Li2RaSiSe4 (I-42m)

This crystal was modelled from Li2RaGeSe4 (I-42m; itself a constructed crystal) by replacing Ge by Si.

How was it computed?
r2SCAN: meta-GGA DFT (our DFT code), gave the structure
HSE06: hybrid DFT (VASP), relaxed for itself
PBEsol: plane-wave DFT (our DFT code), relaxed for itself

Computing times, on virtual CPUs of a shared AMD EPYC server
Method | k-points | One run
r2SCAN (our DFT code) | 5×5×5 | 53 s on 1 CPU
PBEsol (our DFT code) | 5×5×5 | 36 s on 1 CPU
r2SCAN+SOC (our DFT code) | 5×5×5 | 76 s on 2 CPUs
MS0 (VASP) | 5×5×5 | not given
HISS (our DFT code) | 3×3×3 | 58 s on 2 CPUs
HSE06 (VASP) | 3×3×3 | not given
One run is the wall time to compute the 8-atom cell from scratch, at fixed geometry with those k-points, plus any analysis of its bands, orbitals and charges, which differs between methods. Semilocal runs correct the energies, forces and stresses of HISS (our DFT code) and HSE06 (VASP) for a coarse k-mesh, and a single run's time leaves them out.

Spin-orbit coupling is left out of the properties listed below, though the crystal holds Ra. The HSE06 k-mesh is coarse, which can put its gap about 0.05 eV off.

What does the calculation predict?
Band gap (eV): r2SCAN gives 2.51, HSE06 gives 3.00, PBEsol gives 1.91
Formation energy (eV/atom): r2SCAN gives −1.393, HSE06 gives −1.349, PBEsol gives −1.202
Volume per atom (Å³): r2SCAN gives 26.32, HSE06 gives 26.10, PBEsol gives 25.36
Mean static permittivity: r2SCAN gives 8.9, PBEsol gives 9.4
Bulk modulus (GPa): PBEsol gives 37
Harmonic-mean electron mass (m_e): r2SCAN gives 0.419, HSE06 gives 0.398, PBEsol gives 0.400

In r2SCAN the gap is direct; the valence edge is mainly Se p; the conduction edge is mainly Se p and Si s.

What is known of its stability?
At 0 K, r2SCAN finds no imaginary vibration at the zone centre.

Where are the atoms?
The crystal is tetragonal (I-42m). Its primitive cell in fractional coordinates:
a, b, c = 6.554, 6.554, 6.554 Å; α, β, γ = 115.41°, 115.41°, 98.16°
Li 0.75 0.25 0.5
Li 0.25 0.75 0.5
Si 0.5 0.5 0
Se 0.5329 0.5329 0.3747
Se 0.4671 0.8418 0
Se 0.1582 0.1582 0.6253
Se 0.8418 0.4671 0
Ra 0 0 0

Ra has 8 Se at 3.37 to 3.50 Å; Li has 4 Se at 2.68 Å; Si has 4 Se at 2.28 Å.